Relaxed structures from a DFT study of MoO2Cl2 adsorbed on bare amorphous InGaZnO4

They can include metastable forms and reference structures, such as a clean host or a free molecule. Learned potentials proposed many of the starting structures, and made any amorphous part.

A slab (Cl2Ga12H6In12MoO53Zn12), relaxed in r2SCAN+rVV10 with the first 49 atoms held:
98
Lattice="10.829 0 0 0.3179 10.7511 0 0 0 32" pbc="T T F"
H 6.159 1.301 5.038
H 9.985 6.903 5
O 6.706 1.677 5.732
H 1.831 8.44 5.737
O 10.09 6.826 5.95
H 6.772 5.285 6.134
O 8.868 9.608 6.05
O 2.513 8.651 6.381
H 3.297 10.146 6.561
Zn 3.717 7.121 6.902
Zn 6.086 3.032 7.03
O 6.423 4.947 6.963
O 2.601 5.678 7.016
In 7.698 0.346 7.124
Zn 0.766 6.134 7.088
Ga 9.493 8.29 7.071
O 3.888 10.652 7.162
O 5.386 7.717 7.442
O 4.489 2.702 8.114
O 0.259 7.92 8.051
O 1.716 3.176 8.243
Zn 1.709 9.127 8.236
Ga 4.83 9.322 8.173
O 7.258 2.042 8.269
In 2.622 1.39 8.402
H 9.552 5.044 8.396
O 10.501 5.272 8.447
O 8.415 7.617 8.45
O 6.345 10.305 8.376
In 3.377 4.463 8.578
In 6.727 6.307 8.645
O 9.246 10.389 8.787
O 0.994 0.127 8.881
O 3.435 8.629 9.243
In 5.629 1.426 9.6
O 8.09 4.944 9.619
O 4.987 5.459 9.582
Ga 10.218 0.599 9.681
O 9.913 2.411 9.734
Zn 8.079 2.971 9.749
In 10.23 7.105 9.838
In 7.68 9.351 9.783
In 0.573 3.853 9.89
O 3.678 0.929 10.12
O 2.184 5.177 10.183
Zn 4.381 7.154 10.381
O 6.287 7.765 10.385
O 6.467 2.804 10.964
Zn 2.419 8.977 10.968
O 6.572 0.076 10.992
O 0.621 8.373 11.04
O 8.849 8.283 11.14
O 10.419 5.492 11.203
O 1.501 2.445 11.288
Zn 5.737 4.576 11.267
O 9.982 0.252 11.529
Ga 8.696 4.942 11.457
Ga 2.924 1.276 11.832
O 3.272 7.323 11.938
Ga 7.171 7.527 12.101
Ga 10.203 9.211 12.127
In 2.467 5.395 12.201
O 7.177 5.681 12.163
O 2.979 10.219 12.281
O 8.991 3.341 12.368
In 10.662 2.024 12.526
In 6.439 1.225 12.64
O 4.333 4.59 12.597
O 4.385 1.723 12.91
O 5.878 8.412 13.239
Zn 3.978 8.554 13.316
O 8.479 7.917 13.498
O 1.547 1.513 13.693
O 1.346 4.617 13.786
Ga 4.758 3.326 13.865
O 10.775 9.609 13.883
O 6.586 2.905 13.954
Zn 1.937 10.416 13.992
O 7.602 10.692 14.119
Ga 8.32 3.365 14.183
O 9.622 1.988 14.489
O 8.969 5.092 14.549
Ga 7.139 8.964 14.479
Zn 9.128 0.092 14.655
O 2.644 8.789 14.699
Ga 10.807 5.117 14.855
Zn 0.963 8.117 14.887
Ga 8.718 6.911 15.045
In 2.037 2.868 15.162
O 3.891 3.481 15.415
O 10.589 6.849 15.441
O 7.548 7.949 15.945
O 0.283 3.761 16.121
O 8.371 3.235 16.392
Cl 1.275 1.06 16.77
Mo 9.858 2.48 16.836
Cl 9.016 0.195 16.994
O 9.959 2.699 18.487

A slab (Cl2Ga12H6In12MoO53Zn12), relaxed in r2SCAN+rVV10 with the first 49 atoms held:
98
Lattice="10.829 0 0 0.3179 10.7511 0 0 0 32" pbc="T T F"
H 6.159 1.301 5.038
H 9.985 6.903 5
O 6.706 1.677 5.732
H 1.831 8.44 5.737
O 10.09 6.826 5.95
H 6.772 5.285 6.134
O 8.868 9.608 6.05
O 2.513 8.651 6.381
H 3.297 10.146 6.561
Zn 3.717 7.121 6.902
Zn 6.086 3.032 7.03
O 6.423 4.947 6.963
O 2.601 5.678 7.016
In 7.698 0.346 7.124
Zn 0.766 6.134 7.088
Ga 9.493 8.29 7.071
O 3.888 10.652 7.162
O 5.386 7.717 7.442
O 4.489 2.702 8.114
O 0.259 7.92 8.051
O 1.716 3.176 8.243
Zn 1.709 9.127 8.236
Ga 4.83 9.322 8.173
O 7.258 2.042 8.269
In 2.622 1.39 8.402
H 9.552 5.044 8.396
O 10.501 5.272 8.447
O 8.415 7.617 8.45
O 6.345 10.305 8.376
In 3.377 4.463 8.578
In 6.727 6.307 8.645
O 9.246 10.389 8.787
O 0.994 0.127 8.881
O 3.435 8.629 9.243
In 5.629 1.426 9.6
O 8.09 4.944 9.619
O 4.987 5.459 9.582
Ga 10.218 0.599 9.681
O 9.913 2.411 9.734
Zn 8.079 2.971 9.749
In 10.23 7.105 9.838
In 7.68 9.351 9.783
In 0.573 3.853 9.89
O 3.678 0.929 10.12
O 2.184 5.177 10.183
Zn 4.381 7.154 10.381
O 6.287 7.765 10.385
O 6.467 2.804 10.964
Zn 2.419 8.977 10.968
O 0.564 8.496 10.882
O 6.579 0.081 10.978
O 10.422 5.552 11.202
Zn 5.718 4.574 11.294
O 1.522 2.457 11.383
Ga 8.697 4.997 11.429
O 8.742 8.317 11.391
O 9.974 0.334 11.507
Ga 2.941 1.263 11.817
O 3.207 7.307 11.912
Ga 10.231 9.316 12.055
In 2.401 5.364 12.225
O 7.18 5.706 12.19
Ga 7.066 7.547 12.162
O 9.019 3.386 12.263
O 2.872 10.247 12.288
In 6.48 1.274 12.601
In 10.7 2.033 12.626
O 4.309 4.598 12.62
O 4.402 1.701 12.872
O 5.681 8.522 13.107
Zn 3.768 8.487 13.385
O 1.268 4.577 13.754
O 10.714 9.604 13.785
O 6.582 2.947 13.921
Ga 4.737 3.291 13.852
O 1.473 1.491 13.951
Ga 8.343 3.326 14.024
O 7.981 7.802 14.001
Zn 1.866 10.391 14.002
O 7.281 0.009 14.098
O 9.47 1.922 14.368
Ga 6.805 9.192 14.383
Zn 9.132 0.099 14.779
O 8.994 4.861 14.774
O 2.489 8.769 14.776
Ga 10.895 4.988 15.131
Ga 8.727 6.645 15.142
In 2.032 2.995 15.245
Zn 0.683 8.352 15.179
O 10.537 6.775 15.425
O 3.975 3.308 15.452
O 6.124 9.011 16.127
O 0.61 3.838 16.372
O 7.731 6.756 16.747
Cl 9.955 9.668 16.662
Mo 6.561 7.893 17.441
O 5.194 7.041 17.881
Cl 7.335 8.954 19.251
